Relaxed structures: Pm-3m YPt3(111) on Pm-3m LaB6(111)

1 cell of YPt3(111) on 1 of LaB6(111), with [01-1] along [10-1]; the film is strained by +1.5% and +1.5% in the plane and −1.0% along its normal. The learned potential PET-MAD placed the film on the substrate, for up to three pairs of terminations. DFT then relaxed up to 6 Å on each side of the interface, with the rest of the substrate held and the rest of the film rigid, and the same atoms of each slab alone.

The interface (30 B, 5 La, 15 Pt and 5 Y atoms), relaxed in r2SCAN+rVV10:
55
Lattice="5.8659 0 0 -2.9329 5.08 0 0 0 35.84" pbc="T T F"
B 0.809 0.465 7.085
B 5.06 0.463 7.09
B 2.936 4.149 7.087
La -0.007 3.385 7.496
B 2.072 1.197 7.817
B 3.797 1.196 7.818
B 2.934 2.686 7.813
B 2.933 0.692 9.299
B 2.064 2.196 9.296
B 3.8 2.195 9.298
La -2.93 5.074 9.854
B -0.881 2.88 10.273
B 0.879 2.88 10.273
B -0.002 4.404 10.275
B 0 2.37 11.718
B -0.881 3.895 11.718
B 0.881 3.895 11.718
La 2.933 1.693 12.196
B 0.002 1.018 12.684
B -2.052 4.571 12.684
B 2.053 4.569 12.684
B 0.89 0.509 14.116
B 4.986 0.508 14.115
B 2.937 4.055 14.116
La 0.002 3.385 14.645
B 2.056 1.181 15.105
B 3.821 1.181 15.108
B 2.938 2.709 15.105
B 2.938 0.648 16.544
B 2.037 2.21 16.545
B 3.841 2.211 16.545
La -2.926 5.076 16.83
B -0.885 2.871 17.642
B 0.895 2.87 17.64
B 0.004 4.41 17.642
Y 2.933 1.693 19.187
Pt 0.001 1.673 19.338
Pt -1.479 4.24 19.338
Pt 1.484 4.242 19.338
Pt 1.484 0.858 21.612
Pt 4.381 0.857 21.608
Pt 2.931 3.365 21.612
Y -0.003 3.387 21.705
Pt 2.931 0 23.968
Y 5.864 0 23.968
Pt 1.464 2.54 23.968
Pt 4.397 2.54 23.968
Pt -0.005 1.721 26.289
Y 2.929 1.694 26.288
Pt -1.449 4.221 26.288
Pt 1.44 4.221 26.289
Pt 1.472 0.854 28.57
Pt 4.381 0.857 28.569
Pt 2.927 3.377 28.569
Y -0.007 3.387 28.76

The strained slab of Pm-3m YPt3(111) alone (15 Pt and 5 Y atoms), relaxed in r2SCAN+rVV10:
20
Lattice="5.8659 0 0 -2.9329 5.08 0 0 0 23.04" pbc="T T F"
Y 2.921 1.695 6.762
Pt -0.01 1.7 6.944
Pt -1.462 4.226 6.939
Pt 1.452 4.232 6.944
Pt 1.479 0.854 9.198
Pt 4.371 0.857 9.194
Y -0.004 3.383 9.199
Pt 2.928 3.363 9.198
Pt 1.464 2.535 11.52
Pt 4.397 2.535 11.52
Pt -0.003 5.075 11.52
Y 2.93 5.075 11.52
Pt -0.006 1.716 13.841
Y 2.928 1.688 13.84
Pt -1.449 4.216 13.84
Pt 1.439 4.216 13.841
Pt 1.472 0.849 16.122
Pt 4.38 0.852 16.12
Pt 2.926 3.372 16.121
Y -0.008 3.382 16.312
